Relaxed structures from a DFT study of TaCl5 adsorbed on a free monolayer of MoS2

They can include metastable forms and reference structures, such as a clean host or a free molecule. Learned potentials proposed many of the starting structures, and made any amorphous part.

A slab (Cl5Mo16S32Ta), relaxed in r2SCAN+rVV10 with the first atom held:
54
Lattice="12.6927 0 0 -6.3464 10.9922 0 0 0 24" pbc="T T F"
S 1.587 0.916 5
S 4.754 0.919 4.987
S 7.931 0.915 4.983
S 11.109 0.915 4.987
S 0.001 3.658 4.98
S 3.173 3.657 4.987
S 6.343 3.662 4.983
S 9.516 3.662 4.977
S -1.585 6.412 4.973
S 1.589 6.413 4.98
S 4.758 6.41 4.983
S 7.929 6.41 4.977
S -3.178 9.163 4.98
S 0.002 9.162 4.98
S 3.177 9.162 4.986
S 6.348 9.163 4.987
Mo -0.003 1.834 6.548
Mo 6.345 1.831 6.54
Mo 9.518 1.833 6.536
Mo -1.589 4.581 6.528
Mo 1.586 4.581 6.534
Mo 4.759 4.579 6.54
Mo 7.931 4.579 6.535
Mo -3.174 7.325 6.528
Mo 0 7.328 6.533
Mo 3.174 7.328 6.539
Mo 6.346 7.326 6.536
Mo -4.76 10.072 6.548
Mo -1.586 10.075 6.534
Mo 1.587 10.076 6.539
Mo 4.761 10.077 6.545
Mo 3.174 1.832 6.554
S 1.582 0.913 8.114
S 4.766 0.909 8.098
S 7.933 0.916 8.094
S 11.098 0.921 8.097
S -0.005 3.676 8.084
S 3.17 3.672 8.098
S 6.347 3.664 8.095
S 9.52 3.666 8.089
S -1.588 6.411 8.086
S 1.584 6.412 8.091
S 4.76 6.412 8.094
S 7.935 6.411 8.089
S -3.166 9.149 8.085
S -0.001 9.158 8.091
S 3.173 9.16 8.098
S 6.347 9.15 8.097
Cl 3.394 1.958 11.275
Cl 5.874 10.721 11.284
Cl 0.325 2.805 11.413
Cl -3.757 9.87 11.414
Ta 1.462 0.844 11.852
Cl 1.468 0.848 14.083

A slab (Cl5Mo16S32Ta), relaxed in r2SCAN+rVV10 with the first atom held:
54
Lattice="12.6927 0 0 -6.3464 10.9922 0 0 0 24" pbc="T T F"
S 1.587 0.916 5
S 4.762 0.916 5
S 7.935 0.915 5.005
S 11.106 0.914 5.006
S 0 3.662 5.004
S 3.174 3.663 5.001
S 6.349 3.662 5.004
S 9.521 3.662 5.007
S -1.586 6.409 5.004
S 1.589 6.41 5.002
S 4.76 6.41 5.003
S 7.934 6.409 5.004
S -3.172 9.157 5
S 0.002 9.159 5.001
S 3.174 9.158 5.006
S 6.346 9.159 5.002
Mo 0.001 1.83 6.559
Mo 3.175 1.83 6.555
Mo 6.348 1.83 6.559
Mo 9.521 1.83 6.562
Mo -1.585 4.578 6.561
Mo 1.588 4.577 6.557
Mo 4.761 4.578 6.558
Mo 7.934 4.578 6.561
Mo -3.172 7.327 6.558
Mo 0.001 7.327 6.556
Mo 3.174 7.325 6.561
Mo 6.348 7.327 6.557
Mo -4.758 10.075 6.554
Mo -1.587 10.075 6.553
Mo 1.587 10.075 6.559
Mo 4.761 10.074 6.561
S 1.589 0.914 8.112
S 4.759 0.913 8.112
S 7.933 0.913 8.117
S 11.108 0.914 8.117
S 0.003 3.662 8.116
S 3.174 3.66 8.112
S 6.346 3.662 8.116
S 9.521 3.663 8.117
S -1.585 6.412 8.115
S 1.584 6.408 8.111
S 4.764 6.408 8.112
S 7.933 6.412 8.116
S -3.172 9.16 8.111
S -0.004 9.161 8.108
S 3.173 9.159 8.117
S 6.352 9.16 8.11
Cl 3.154 5.583 11.312
Cl 1.123 8.108 11.306
Cl 5.074 8.192 11.307
Ta 3.108 7.678 12.317
Cl 3.062 9.783 13.286
Cl 3.124 6.711 14.364

A slab (Cl5Mo16S32Ta), relaxed in r2SCAN+rVV10 with the first atom held:
54
Lattice="12.6927 0 0 -6.3464 10.9922 0 0 0 24" pbc="T T F"
S 1.587 0.916 5
S 4.76 0.916 5.002
S 7.932 0.915 5.002
S 11.105 0.915 4.999
S 0.002 3.663 4.996
S 3.173 3.663 5
S 6.344 3.663 4.999
S 9.518 3.662 4.996
S -1.586 6.414 4.996
S 1.587 6.413 4.999
S 4.758 6.412 4.999
S 7.931 6.413 4.996
S -3.173 9.162 4.999
S 0 9.161 5.002
S 3.171 9.161 5.001
S 6.346 9.161 4.999
Mo -1.585 4.579 6.547
Mo 0 1.832 6.554
Mo 3.173 1.832 6.557
Mo 6.347 1.832 6.557
Mo 9.52 1.831 6.555
Mo 1.587 4.58 6.554
Mo 4.759 4.58 6.555
Mo 7.931 4.582 6.551
Mo -3.176 7.329 6.551
Mo 0.001 7.328 6.555
Mo 3.173 7.328 6.555
Mo 6.345 7.329 6.553
Mo -4.761 10.076 6.555
Mo -1.587 10.075 6.557
Mo 1.586 10.076 6.558
Mo 4.759 10.076 6.555
S 1.585 0.916 8.111
S 4.759 0.916 8.113
S 7.934 0.917 8.114
S 11.107 0.916 8.111
S 0 3.664 8.107
S 3.172 3.665 8.111
S 6.347 3.666 8.111
S 9.52 3.668 8.101
S -1.59 6.409 8.101
S 1.587 6.412 8.111
S 4.76 6.412 8.111
S 7.931 6.413 8.108
S -3.175 9.159 8.11
S -0.001 9.158 8.114
S 3.174 9.16 8.112
S 6.346 9.16 8.111
Cl 10.902 2.915 11.387
Cl 8.15 4.494 11.373
Cl -0.214 5.66 11.392
Cl -2.965 7.24 11.373
Ta -2.381 5.079 11.927
Cl -2.391 5.083 14.156
